Relaxed point defects in Li6Nb2O7 (P-1)

Each is one defect in a periodic cell, named by the atoms that it adds and removes. Nearby atoms may have rearranged, and its site needn't be the most stable one. Unless it was free, the lattice is the bulk crystal's, which may come from another functional.

One interstitial Li atom (Li37Nb12O42, charge +1), loosely relaxed in r2SCAN:
91
Lattice="5.9267 -5.0995 5.6164 7.2183 -5.0143 -5.5396 2.3148 10.2467 0.1424" pbc="T T T"
O 8.35 0.069 -5.336
O 8.178 -2.641 -4.183
O 9.404 2.586 -4.119
Li 7.006 -0.466 -3.845
Li 8.39 4.527 -3.697
O 5.578 -3.799 -3.581
O 6.741 1.363 -3.445
Li 4.724 -2.118 -3.137
Li 6.153 3.107 -2.899
Li 11.218 3.104 -2.919
Li 10.615 -2.018 -2.836
Li 8.449 -1.646 -2.662
Li 7.043 -3.231 -2.585
Li 8.775 2.305 -2.31
O 10.716 -6.264 -2.007
O 6.779 -1.227 -2.038
O 7.863 3.948 -1.888
O 11.963 -1.126 -1.849
Li 10.339 -4.32 -1.686
Li 6.332 0.771 -1.653
Li 11.471 0.803 -1.593
Li 7.373 5.854 -1.567
O 4.149 -2.413 -1.312
O 9.377 -2.257 -1.239
O 5.298 2.746 -1.204
O 10.437 2.751 -1.161
Li 3.384 -0.546 -0.888
Li 12.534 -5.582 -0.795
O 6.709 -3.812 -0.817
O 2.728 1.28 -0.788
Li 4.55 4.577 -0.759
O 11.906 -3.743 -0.7
Li 13.686 -0.474 -0.734
O 7.909 1.321 -0.705
O 13.016 1.366 -0.674
Li 9.695 4.619 -0.726
O 3.888 6.392 -0.701
Li 8.647 -0.424 -0.579
Nb 9.993 -6.907 -0.354
Nb 6.021 -1.82 -0.333
Nb 11.219 -1.773 -0.157
Nb 2.016 3.229 -0.246
Nb 7.187 3.289 -0.202
Nb 3.172 8.364 -0.223
O 9.157 -4.987 -0.041
O 5.181 0.061 -0.035
O 6.32 5.179 0.13
O 10.364 0.119 0.177
Nb 12.257 -8.226 0.349
Nb 8.288 -3.136 0.376
Nb 4.306 1.921 0.393
Nb 13.457 -3.098 0.54
Nb 9.466 2.003 0.507
Nb 5.462 7.076 0.463
O 2.432 -1.208 0.816
O 11.519 -6.257 0.874
Li 5.781 -4.451 0.888
Li 10.865 -4.405 0.929
O 7.583 -1.163 0.894
Li 1.754 0.592 0.886
O 12.768 -1.122 1.009
Li 6.915 0.663 0.97
O 3.581 3.888 0.978
O 8.751 3.968 0.977
Li 2.942 5.734 1.007
Li 12.106 0.717 1.076
O 5.034 -2.576 1.291
O 10.135 -2.543 1.382
O 6.188 2.517 1.408
O 11.314 2.622 1.466
Li 8.003 -5.74 1.778
Li 4.021 -0.671 1.753
Li 5.234 4.493 1.842
Li 9.151 -0.616 1.906
O 7.599 -3.791 2.031
O 3.67 1.25 2.075
O 4.795 6.42 2.149
O 8.787 1.334 2.178
Li 6.829 -2.088 2.564
Li 8.038 3.062 2.666
Li 4.23 -2.969 3.031
Li 9.461 -2.865 3.179
Li 5.639 2.201 3.247
Li 10.54 2.209 3.221
O 8.606 -1.186 3.705
O 9.775 3.921 3.71
Li 7.087 -4.376 3.865
Li 8.253 0.765 3.964
O 6.08 -2.434 4.332
O 7.246 2.631 4.409
O 8.217 5.148 5.724

One interstitial Nb atom (Li36Nb13O42, charge +1, atomic moments summing to 1.4 μB), loosely relaxed in r2SCAN:
91
Lattice="5.9267 -5.0995 5.6164 7.2183 -5.0143 -5.5396 2.3148 10.2467 0.1424" pbc="T T T"
O 9.417 2.609 -4.186
O 8.267 -2.204 -3.992
Li 8.376 4.329 -3.85
Li 7.221 -0.561 -3.749
O 5.598 -3.867 -3.567
O 6.885 1.351 -3.504
Li 6.01 2.996 -3.071
Li 4.941 -2.128 -3.035
Li 10.168 -1.93 -2.973
Li 11.207 3.153 -2.894
Li 6.832 -4.664 -2.487
Li 8.629 2.211 -2.454
Li 7.802 -2.559 -2.273
O 10.728 -6.263 -1.952
O 6.644 -1.128 -1.933
O 11.888 -1.139 -1.934
O 8.027 4.01 -1.878
Li 10.266 -4.335 -1.672
Li 6.359 0.797 -1.702
Li 11.525 0.827 -1.587
Li 7.227 5.933 -1.502
O 4.183 -2.484 -1.288
O 5.378 2.669 -1.282
O 9.322 -2.335 -1.196
O 10.559 2.779 -1.098
Li 3.436 -0.655 -0.996
O 2.844 1.189 -1.014
Li 4.496 4.49 -0.881
Li 12.558 -5.583 -0.823
O 6.776 -3.805 -0.842
Li 13.702 -0.432 -0.789
O 7.944 1.319 -0.76
O 3.937 6.36 -0.755
O 11.881 -3.781 -0.738
Li 8.592 -0.488 -0.749
O 13.124 1.466 -0.594
Li 9.787 4.556 -0.535
Nb 10.032 -6.902 -0.29
Nb 6.03 -1.862 -0.27
Nb 11.202 -1.797 -0.258
Nb 1.996 3.174 -0.331
Nb 7.209 3.267 -0.265
Nb 3.231 8.294 -0.291
O 9.195 -5.079 0.087
O 5.17 0.015 0.146
O 10.358 0.095 0.113
O 6.337 5.152 0.113
Nb 8.33 -3.149 0.439
Nb 13.485 -3.126 0.403
Nb 4.316 1.876 0.352
Nb 12.567 -8.264 0.525
Nb 9.479 1.954 0.495
Nb 5.47 7.007 0.512
O 2.51 -1.223 0.768
O 3.643 3.828 0.799
O 11.578 -6.307 0.878
Li 5.803 -4.489 0.94
O 7.61 -1.186 0.901
O 12.748 -1.147 0.925
Li 2.95 5.674 0.918
Li 10.976 -4.424 0.985
Li 6.957 0.645 0.983
Nb 1.785 0.835 0.994
O 8.753 3.924 0.991
Li 12.208 0.726 1.07
O 5.002 -2.64 1.325
O 10.203 -2.591 1.384
O 6.193 2.499 1.366
O 11.351 2.556 1.469
Li 8.034 -5.797 1.794
Li 4.101 -0.72 1.801
Li 9.201 -0.631 1.846
Li 5.19 4.417 1.785
O 7.518 -3.841 2.007
O 8.765 1.299 2.132
O 4.693 6.369 2.128
O 3.598 1.265 2.153
Li 7.033 -2.021 2.628
Li 7.903 2.962 2.579
Li 5.36 2.121 3.091
Li 4.472 -2.874 3.188
Li 9.603 -2.828 3.197
Li 10.622 2.171 3.211
O 8.707 -1.217 3.583
O 9.915 3.88 3.703
Li 7.14 -4.455 3.764
Li 8.285 0.653 3.918
O 6.077 -2.344 4.294
O 7.277 2.705 4.362
O 5.998 -5.112 5.425
O 7.121 0.031 5.579

One interstitial Nb atom (Li36Nb13O42, charge +3, atomic moments summing to 1.5 μB), loosely relaxed in r2SCAN:
91
Lattice="5.9267 -5.0995 5.6164 7.2183 -5.0143 -5.5396 2.3148 10.2467 0.1424" pbc="T T T"
O 9.348 2.58 -4.195
O 8.265 -2.233 -3.991
Li 8.285 4.338 -3.87
Li 7.176 -0.633 -3.668
O 5.557 -3.911 -3.594
O 6.895 1.308 -3.504
Li 4.849 -2.174 -3.076
Li 5.986 2.951 -3.103
Li 10.158 -1.942 -3.022
Li 11.249 3.19 -2.892
Li 6.817 -4.679 -2.506
Li 8.71 2.253 -2.385
Li 7.811 -2.598 -2.259
O 10.795 -6.222 -1.917
O 6.736 -1.11 -1.875
O 11.863 -1.1 -1.94
O 8.002 4.011 -1.896
Li 10.27 -4.319 -1.658
Li 6.338 0.808 -1.677
Li 11.563 0.902 -1.649
Li 7.219 5.928 -1.512
O 4.197 -2.478 -1.293
O 5.379 2.658 -1.277
O 9.362 -2.306 -1.203
O 10.566 2.778 -1.112
Li 3.469 -0.644 -0.994
O 2.846 1.181 -0.998
Li 12.479 -5.613 -0.868
O 6.804 -3.799 -0.855
Li 4.487 4.475 -0.894
Li 8.41 -0.476 -0.835
Li 13.69 -0.479 -0.819
O 7.936 1.356 -0.752
Li 7.492 -5.662 -0.691
O 3.933 6.361 -0.748
O 11.962 -3.587 -0.619
O 13.117 1.457 -0.601
Nb 10.048 -6.889 -0.281
Nb 6.024 -1.874 -0.265
Nb 11.036 -1.63 -0.3
Nb 2.009 3.118 -0.324
Nb 7.187 3.288 -0.277
Nb 3.249 8.315 -0.335
O 9.217 -5.051 0.083
O 5.173 0.008 0.147
O 10.339 0.11 0.08
O 6.326 5.154 0.104
Nb 4.327 1.854 0.37
Nb 12.548 -8.268 0.52
Nb 13.653 -3.288 0.46
Nb 8.306 -3.167 0.487
Nb 9.476 2.008 0.489
Nb 5.481 7.016 0.495
O 12.7 -1.32 0.805
O 2.501 -1.232 0.774
O 3.644 3.807 0.797
O 11.588 -6.298 0.892
Li 5.78 -4.495 0.948
O 7.61 -1.191 0.9
Li 10.997 -4.374 1.008
Li 6.958 0.65 0.997
Nb 1.779 0.807 1.008
O 8.748 3.935 0.977
Li 3.101 5.651 0.983
Li 12.23 0.765 1.07
O 4.997 -2.651 1.329
O 10.189 -2.541 1.37
O 6.199 2.508 1.375
O 11.359 2.578 1.468
Li 8.051 -5.8 1.789
Li 4.113 -0.72 1.806
Li 5.21 4.408 1.763
Li 9.153 -0.642 1.881
O 7.511 -3.848 2.029
O 8.811 1.298 2.12
O 4.65 6.378 2.089
O 3.595 1.253 2.166
Li 7.021 -2.002 2.643
Li 7.889 2.95 2.565
Li 4.498 -2.87 3.196
Li 9.608 -2.827 3.208
Li 10.594 2.134 3.185
Li 5.439 2.191 3.154
O 8.69 -1.226 3.596
O 9.918 3.875 3.687
Li 7.124 -4.447 3.78
Li 8.341 0.653 3.877
O 6.08 -2.347 4.312
O 7.283 2.654 4.363
O 5.985 -5.128 5.434
O 7.15 0.018 5.614

One interstitial Nb atom (Li36Nb13O42, charge +5, atomic moments summing to 1.5 μB), loosely relaxed in r2SCAN:
91
Lattice="5.9267 -5.0995 5.6164 7.2183 -5.0143 -5.5396 2.3148 10.2467 0.1424" pbc="T T T"
O 9.319 2.585 -4.192
O 8.261 -2.266 -4.011
Li 8.198 4.312 -3.77
Li 7.165 -0.669 -3.704
O 5.575 -3.934 -3.588
O 6.797 1.248 -3.524
Li 4.798 -2.21 -3.139
Li 5.918 2.925 -3.118
Li 10.149 -1.943 -3.039
Li 11.283 3.19 -2.933
Li 6.895 -4.672 -2.538
Li 7.845 -2.603 -2.271
Li 8.887 2.324 -2.306
O 10.766 -6.222 -1.957
O 6.778 -1.102 -1.897
O 11.894 -1.085 -1.911
O 8.061 4.036 -1.837
Li 10.289 -4.289 -1.675
Li 6.348 0.814 -1.683
Li 11.551 0.91 -1.617
Li 7.299 5.935 -1.553
O 4.199 -2.496 -1.292
O 5.393 2.656 -1.28
O 9.38 -2.301 -1.215
O 10.56 2.762 -1.128
Li 3.458 -0.67 -1.011
O 2.855 1.176 -1.015
Li 12.48 -5.652 -0.877
O 6.809 -3.782 -0.87
Li 4.452 4.456 -0.922
Li 8.448 -0.456 -0.845
Li 13.577 -0.482 -0.834
O 7.966 1.361 -0.762
O 11.968 -3.589 -0.622
Li 9.714 4.581 -0.571
O 3.961 6.551 -0.628
O 13.118 1.536 -0.543
Nb 3.088 8.438 -0.398
Nb 9.958 -6.833 -0.337
Nb 6.052 -1.844 -0.332
Nb 11.037 -1.632 -0.29
Nb 2.02 3.11 -0.332
Nb 7.193 3.245 -0.286
O 9.2 -5.04 0.058
O 5.165 -0.016 0.142
O 10.352 0.116 0.107
O 6.346 5.17 0.123
Nb 4.338 1.845 0.358
Nb 12.58 -8.314 0.537
Nb 13.613 -3.316 0.522
Nb 8.308 -3.138 0.466
Nb 9.466 1.996 0.549
Nb 5.636 6.911 0.56
O 2.461 -1.386 0.68
O 11.562 -6.397 0.828
O 12.691 -1.345 0.826
O 3.648 3.81 0.788
O 7.599 -1.185 0.895
Li 5.887 -4.502 0.999
Li 10.994 -4.382 1.014
Li 6.939 0.634 1.02
Nb 1.829 0.75 0.974
O 8.747 3.918 0.983
Li 3.106 5.694 1.011
Li 12.219 0.806 1.087
O 4.976 -2.682 1.33
O 10.176 -2.539 1.363
O 6.191 2.52 1.375
O 11.331 2.603 1.472
Li 8.047 -5.79 1.78
Li 4.127 -0.71 1.793
Li 5.186 4.347 1.809
Li 9.156 -0.644 1.887
O 7.506 -3.835 1.999
O 4.705 6.359 2.11
O 3.612 1.252 2.157
O 8.786 1.294 2.151
Li 7.821 2.947 2.53
Li 7.041 -1.975 2.642
Li 5.387 2.154 3.144
Li 4.509 -2.863 3.247
Li 9.601 -2.834 3.199
Li 10.657 2.203 3.253
O 8.723 -1.195 3.622
Li 7.138 -4.355 3.743
O 9.866 3.925 3.672
Li 8.338 0.675 3.918
O 6.107 -2.392 4.307
O 7.307 2.674 4.369
O 7.155 0.02 5.629
O 8.244 5.111 5.577

One interstitial Nb atom (Li36Nb13O42, charge -1), loosely relaxed in r2SCAN:
91
Lattice="5.9267 -5.0995 5.6164 7.2183 -5.0143 -5.5396 2.3148 10.2467 0.1424" pbc="T T T"
O 9.405 2.575 -4.205
O 8.289 -2.205 -4
Li 8.399 4.34 -3.843
Li 7.246 -0.57 -3.733
O 5.506 -3.877 -3.557
O 6.896 1.347 -3.497
Li 4.826 -2.174 -3.069
Li 6.017 2.99 -3.072
Li 10.156 -1.943 -2.973
Li 11.277 3.282 -2.843
Li 6.809 -4.627 -2.52
Li 8.638 2.223 -2.462
Li 7.832 -2.613 -2.288
O 10.75 -6.283 -1.94
O 6.728 -1.123 -1.914
O 11.885 -1.139 -1.931
O 8.024 4.015 -1.887
Li 10.212 -4.37 -1.71
Li 6.349 0.794 -1.688
Li 11.525 0.84 -1.592
Li 7.222 5.938 -1.513
O 4.189 -2.458 -1.286
O 5.392 2.692 -1.289
O 9.327 -2.329 -1.183
O 10.579 2.742 -1.097
Li 3.468 -0.629 -0.954
O 2.821 1.154 -1.014
Li 4.476 4.484 -0.882
Li 7.528 -5.688 -0.76
Li 12.594 -5.606 -0.816
O 6.762 -3.804 -0.834
Li 13.705 -0.444 -0.766
O 7.943 1.316 -0.76
O 11.872 -3.795 -0.748
Li 8.576 -0.499 -0.748
O 3.936 6.365 -0.747
O 13.116 1.408 -0.604
Nb 10.091 -6.94 -0.26
Nb 6.042 -1.851 -0.281
Nb 11.202 -1.806 -0.256
Nb 2.046 3.131 -0.317
Nb 7.22 3.271 -0.263
Nb 3.221 8.309 -0.279
O 9.208 -5.086 0.115
O 5.177 0.009 0.111
O 10.349 0.08 0.13
O 6.344 5.17 0.111
Nb 4.264 1.924 0.341
Nb 8.331 -3.165 0.44
Nb 13.476 -3.138 0.391
Nb 12.524 -8.246 0.534
Nb 9.489 1.976 0.47
Nb 5.472 7.02 0.514
O 2.52 -1.219 0.759
O 11.607 -6.274 0.929
Li 5.814 -4.479 0.907
O 7.611 -1.181 0.909
O 12.75 -1.158 0.937
O 3.635 3.867 0.853
Li 2.925 5.669 0.894
Li 10.968 -4.43 0.972
Li 6.921 0.655 0.958
Nb 1.738 0.811 1.027
O 8.774 3.942 0.971
Li 12.196 0.709 1.077
O 5.003 -2.638 1.322
O 10.211 -2.607 1.393
O 6.213 2.534 1.375
O 11.358 2.559 1.492
Li 8.041 -5.789 1.783
Li 4.115 -0.701 1.793
Li 9.197 -0.613 1.842
Li 5.193 4.42 1.79
O 7.513 -3.842 2.01
O 3.605 1.256 2.144
O 8.807 1.322 2.145
O 4.714 6.391 2.14
Li 7.06 -2.024 2.649
Li 7.936 2.983 2.586
Li 5.337 2.117 3.068
Li 4.488 -2.889 3.187
Li 9.608 -2.816 3.218
Li 10.521 2.141 3.179
O 8.714 -1.2 3.568
O 9.859 3.867 3.681
Li 7.115 -4.424 3.786
Li 8.28 0.644 3.921
O 6.072 -2.403 4.269
O 7.264 2.717 4.354
O 5.98 -5.123 5.452
O 7.118 0.048 5.551

One interstitial Nb atom (Li36Nb13O42, charge -3), loosely relaxed in r2SCAN:
91
Lattice="5.9267 -5.0995 5.6164 7.2183 -5.0143 -5.5396 2.3148 10.2467 0.1424" pbc="T T T"
O 8.346 0.086 -5.438
O 9.551 5.16 -5.338
O 8.19 -2.678 -4.178
O 9.446 2.495 -4.084
Li 7.238 -0.628 -3.759
Li 8.48 4.487 -3.681
O 5.635 -3.78 -3.532
O 6.79 1.305 -3.431
Li 9.703 -2.368 -2.971
Li 5.113 -1.955 -3.035
Li 11.23 2.842 -2.96
Li 6.344 3.088 -2.852
Li 7.307 -2.947 -2.507
Li 8.816 2.284 -2.274
O 6.781 -1.201 -2.017
O 10.724 -6.319 -1.922
O 8.053 3.95 -1.934
Li 4.129 4.478 -1.88
Li 6.348 0.65 -1.676
Li 7.587 5.791 -1.677
Li 10.307 -4.404 -1.591
O 12 -1.137 -1.601
O 4.102 -2.113 -1.537
Li 11.408 0.74 -1.517
O 5.349 3.074 -1.287
O 9.334 -2.402 -1.158
O 10.482 2.604 -1.177
O 6.743 -3.813 -0.869
Li 8.423 -0.59 -0.908
Li 3.471 -0.415 -0.874
Li 12.529 -5.637 -0.75
O 2.752 1.326 -0.809
O 7.892 1.291 -0.783
Li 9.709 4.554 -0.776
O 4.014 6.212 -0.797
O 11.864 -3.796 -0.643
O 13.044 1.286 -0.647
Li 13.712 -0.546 -0.496
Nb 9.979 -6.99 -0.285
Nb 5.887 -1.879 -0.311
Nb 2.067 3.25 -0.219
Nb 7.23 3.337 -0.214
Nb 3.279 8.266 -0.207
Nb 11.128 -1.834 -0.074
O 6.678 5.438 -0.059
O 9.131 -5.076 0.035
O 5.202 0.121 -0.039
O 10.262 0.036 0.27
Nb 12.308 -8.28 0.403
Nb 8.215 -3.137 0.374
Nb 4.863 4.51 0.408
Nb 5.628 7.245 0.365
Nb 13.436 -3.126 0.54
Nb 4.255 2.026 0.479
Nb 9.337 1.963 0.53
O 7.543 -1.184 0.808
Li 6.892 0.608 0.839
O 11.581 -6.287 0.885
Li 5.879 -4.435 0.936
O 2.465 -1.21 0.881
Li 1.781 0.575 0.915
Li 10.873 -4.472 0.992
O 8.801 3.969 0.966
O 12.746 -1.153 1.101
Li 12.047 0.676 1.113
Li 2.727 5.707 1.221
O 10.095 -2.655 1.47
O 5.074 -2.534 1.487
O 11.267 2.517 1.455
O 3.216 3.882 1.478
O 6.021 2.899 1.606
Li 8.971 -0.618 1.73
Li 8.009 -5.749 1.772
Li 4.004 -0.672 1.865
O 7.57 -3.833 2.074
O 4.899 6.111 2.054
O 3.634 1.175 2.185
O 8.631 1.255 2.181
Li 6.796 -2.072 2.567
Li 8.028 2.994 2.715
Li 5.784 4.545 2.665
Li 9.159 -2.96 3.089
Li 4.361 -2.936 3.151
Li 5.15 2.142 3.17
Li 10.804 2.407 3.288
O 8.372 -1.23 3.493
O 9.663 3.915 3.669
Li 7.066 -4.396 3.896
Li 8.123 0.743 3.989
O 6.05 -2.523 4.337
O 7.272 2.607 4.479

One interstitial Nb atom (Li36Nb13O42, charge +2, atomic moments summing to 0.5 μB), loosely relaxed in r2SCAN:
91
Lattice="5.9267 -5.0995 5.6164 7.2183 -5.0143 -5.5396 2.3148 10.2467 0.1424" pbc="T T T"
O 9.346 2.57 -4.193
O 8.267 -2.244 -3.996
Li 8.29 4.341 -3.873
Li 7.201 -0.634 -3.677
O 5.552 -3.902 -3.597
O 6.878 1.296 -3.512
Li 5.976 2.934 -3.107
Li 4.936 -2.144 -3.049
Li 10.147 -1.941 -3.013
Li 11.345 3.231 -2.846
Li 6.815 -4.674 -2.517
Li 8.789 2.295 -2.356
Li 7.81 -2.608 -2.265
O 10.78 -6.245 -1.927
O 6.729 -1.127 -1.896
O 11.851 -1.104 -1.932
O 8.018 4.019 -1.891
Li 10.258 -4.343 -1.659
Li 6.322 0.801 -1.67
Li 11.554 0.903 -1.648
Li 7.23 5.928 -1.517
O 4.186 -2.472 -1.309
O 5.379 2.672 -1.292
O 9.354 -2.303 -1.201
O 10.563 2.746 -1.116
Li 3.479 -0.62 -0.97
O 2.789 1.156 -0.987
Li 12.494 -5.633 -0.878
O 6.797 -3.804 -0.859
Li 4.483 4.482 -0.893
Li 8.406 -0.478 -0.831
Li 13.684 -0.496 -0.809
O 7.934 1.354 -0.765
Li 7.506 -5.676 -0.708
O 3.933 6.371 -0.748
O 11.955 -3.593 -0.626
O 13.112 1.409 -0.616
Nb 10.082 -6.924 -0.262
Nb 6.024 -1.861 -0.261
Nb 11.034 -1.643 -0.293
Nb 2.048 3.12 -0.311
Nb 7.182 3.279 -0.275
Nb 3.236 8.323 -0.329
O 9.22 -5.057 0.09
O 5.174 0.002 0.121
O 10.326 0.095 0.098
O 6.327 5.158 0.091
Nb 4.273 1.903 0.361
Nb 12.521 -8.246 0.478
Nb 13.649 -3.297 0.461
Nb 8.303 -3.176 0.485
Nb 9.465 2.006 0.492
Nb 5.476 7.017 0.491
O 12.689 -1.319 0.817
O 2.513 -1.234 0.776
O 3.646 3.843 0.848
O 11.614 -6.272 0.9
Li 5.78 -4.499 0.92
O 7.607 -1.188 0.894
Li 10.992 -4.381 0.996
Li 6.924 0.657 0.985
Nb 1.777 0.797 1.015
O 8.755 3.937 0.969
Li 3.095 5.665 0.992
Li 12.235 0.749 1.079
O 4.993 -2.66 1.314
O 10.184 -2.553 1.373
O 6.212 2.535 1.38
O 11.356 2.569 1.466
Li 8.046 -5.793 1.786
Li 4.131 -0.699 1.789
Li 5.217 4.41 1.771
Li 9.141 -0.634 1.875
O 7.499 -3.851 2.024
O 8.783 1.294 2.11
O 4.668 6.385 2.096
O 3.595 1.252 2.17
Li 7.878 2.947 2.565
Li 7.043 -2.005 2.658
Li 5.387 2.172 3.125
Li 4.495 -2.885 3.177
Li 9.595 -2.821 3.231
Li 10.681 2.185 3.224
O 8.685 -1.207 3.586
O 9.9 3.878 3.684
Li 7.094 -4.426 3.789
Li 8.345 0.66 3.875
O 6.064 -2.391 4.275
O 7.278 2.66 4.368
O 7.163 0.027 5.617
O 8.279 5.099 5.603

One interstitial Nb atom (Li36Nb13O42, charge +4, atomic moments summing to 0.5 μB), loosely relaxed in r2SCAN:
91
Lattice="5.9267 -5.0995 5.6164 7.2183 -5.0143 -5.5396 2.3148 10.2467 0.1424" pbc="T T T"
O 9.326 2.579 -4.183
O 8.262 -2.278 -4.011
Li 8.197 4.317 -3.77
Li 7.176 -0.674 -3.708
O 6.794 1.244 -3.524
O 7.878 6.31 -3.452
Li 4.807 -2.219 -3.144
Li 5.92 2.921 -3.117
Li 10.144 -1.953 -3.032
Li 11.291 3.194 -2.927
Li 6.883 -4.665 -2.549
Li 7.845 -2.615 -2.273
Li 8.878 2.332 -2.304
O 10.773 -6.228 -1.962
O 6.792 -1.108 -1.905
O 11.901 -1.083 -1.9
O 8.062 4.036 -1.836
Li 10.297 -4.297 -1.683
Li 6.328 0.807 -1.672
Li 11.553 0.909 -1.615
Li 7.297 5.931 -1.556
O 4.198 -2.492 -1.301
O 5.395 2.676 -1.292
O 9.381 -2.299 -1.215
O 10.562 2.757 -1.13
Li 3.476 -0.652 -0.992
O 2.814 1.142 -1
Li 12.51 -5.688 -0.88
O 6.809 -3.783 -0.878
Li 4.448 4.47 -0.914
Li 8.444 -0.456 -0.843
Li 13.58 -0.493 -0.82
O 7.96 1.362 -0.762
O 11.962 -3.592 -0.624
Li 9.716 4.58 -0.588
O 3.961 6.533 -0.631
O 13.105 1.529 -0.547
Nb 3.086 8.439 -0.38
Nb 9.967 -6.837 -0.336
Nb 6.05 -1.832 -0.334
Nb 11.037 -1.634 -0.284
Nb 2.067 3.107 -0.313
Nb 7.184 3.244 -0.274
O 9.202 -5.041 0.05
O 1.238 5.123 0.023
O 5.167 -0.024 0.109
O 10.346 0.116 0.105
O 6.351 5.175 0.117
Nb 4.292 1.904 0.348
Nb 12.592 -8.316 0.518
Nb 13.616 -3.323 0.517
Nb 8.305 -3.14 0.466
Nb 9.463 2.001 0.543
Nb 5.627 6.918 0.552
O 2.488 -1.391 0.687
O 11.57 -6.392 0.824
O 12.685 -1.343 0.834
O 3.654 3.847 0.843
O 7.598 -1.178 0.891
Li 5.882 -4.497 0.976
Li 10.998 -4.381 1.007
Li 6.891 0.637 0.994
Nb 1.82 0.724 0.973
O 8.758 3.927 0.972
Li 3.104 5.695 1.022
Li 12.224 0.81 1.089
O 4.986 -2.687 1.316
O 10.176 -2.54 1.367
O 6.216 2.545 1.386
O 11.334 2.612 1.472
Li 8.04 -5.789 1.785
Li 4.144 -0.691 1.776
Li 5.198 4.358 1.819
Li 9.146 -0.635 1.887
O 7.508 -3.843 1.996
O 4.721 6.366 2.118
O 3.615 1.245 2.153
O 8.81 1.306 2.16
Li 7.84 2.956 2.544
Li 7.055 -1.985 2.659
Li 5.387 2.155 3.134
Li 4.506 -2.873 3.23
Li 9.595 -2.825 3.224
Li 10.647 2.208 3.25
O 8.714 -1.179 3.614
O 9.837 3.914 3.669
Li 7.114 -4.336 3.753
Li 8.34 0.678 3.922
O 6.098 -2.448 4.281
O 7.293 2.665 4.375
O 8.225 5.099 5.59

One interstitial Nb atom (Li36Nb13O42, charge +6, atomic moments summing to 1 μB), loosely relaxed in r2SCAN:
91
Lattice="5.9267 -5.0995 5.6164 7.2183 -5.0143 -5.5396 2.3148 10.2467 0.1424" pbc="T T T"
O 9.315 2.61 -4.185
O 8.273 -2.278 -4.011
Li 8.164 4.295 -3.764
Li 7.169 -0.666 -3.708
O 5.593 -3.945 -3.601
O 6.799 1.252 -3.517
Li 4.802 -2.207 -3.147
Li 5.895 2.921 -3.121
Li 10.156 -1.936 -3.029
Li 11.265 3.056 -2.946
Li 6.829 -4.675 -2.51
Li 7.84 -2.551 -2.264
Li 8.863 2.309 -2.305
O 10.758 -6.212 -1.966
O 6.769 -1.089 -1.898
O 11.902 -1.091 -1.909
O 8.069 4.04 -1.833
Li 6.344 0.815 -1.681
Li 10.397 -4.267 -1.603
Li 11.557 0.891 -1.611
Li 7.266 5.936 -1.548
O 4.194 -2.497 -1.288
O 5.38 2.644 -1.28
O 9.387 -2.309 -1.222
O 10.554 2.779 -1.14
Li 3.459 -0.668 -1.048
O 2.787 1.184 -1.01
Li 12.495 -5.655 -0.862
O 6.837 -3.775 -0.901
Li 4.456 4.467 -0.924
Li 13.584 -0.48 -0.841
Li 8.449 -0.447 -0.846
O 7.961 1.364 -0.759
O 11.98 -3.589 -0.619
O 3.96 6.556 -0.623
O 13.134 1.547 -0.541
Li 9.698 4.583 -0.528
Nb 3.084 8.432 -0.416
Nb 9.953 -6.825 -0.346
Nb 6.046 -1.838 -0.336
Nb 11.036 -1.624 -0.291
Nb 2.03 3.134 -0.333
Nb 7.195 3.242 -0.284
O 9.207 -5.028 0.045
O 1.239 5.127 0.024
O 5.154 -0.008 0.136
O 10.354 0.127 0.093
O 6.345 5.169 0.112
Nb 4.349 1.861 0.363
Nb 12.596 -8.325 0.536
Nb 13.614 -3.31 0.533
Nb 8.309 -3.13 0.465
Nb 9.463 1.999 0.546
Nb 5.641 6.904 0.559
O 2.423 -1.384 0.726
O 11.57 -6.414 0.819
O 12.687 -1.346 0.824
O 3.651 3.811 0.795
O 7.598 -1.184 0.892
Nb 1.919 0.752 0.928
Li 5.884 -4.501 1.018
Li 10.996 -4.38 1.028
Li 6.943 0.631 1.023
O 8.738 3.918 0.99
Li 3.105 5.693 1.014
Li 12.218 0.808 1.073
O 4.974 -2.678 1.329
O 10.172 -2.532 1.363
O 6.18 2.514 1.374
O 11.333 2.603 1.46
Li 8.052 -5.789 1.781
Li 4.145 -0.733 1.797
Li 5.187 4.352 1.817
Li 9.154 -0.64 1.886
O 7.504 -3.837 1.99
O 8.788 1.296 2.147
O 4.712 6.334 2.108
O 3.555 1.218 2.158
Li 7.824 2.949 2.518
Li 7.03 -1.978 2.635
Li 9.579 -2.836 3.197
Li 5.449 2.177 3.176
Li 10.656 2.194 3.243
Li 4.509 -2.86 3.251
O 8.721 -1.185 3.626
Li 7.098 -4.364 3.722
O 9.89 3.921 3.673
Li 8.331 0.687 3.916
O 6.117 -2.395 4.325
O 7.314 2.669 4.358
O 8.26 5.115 5.535
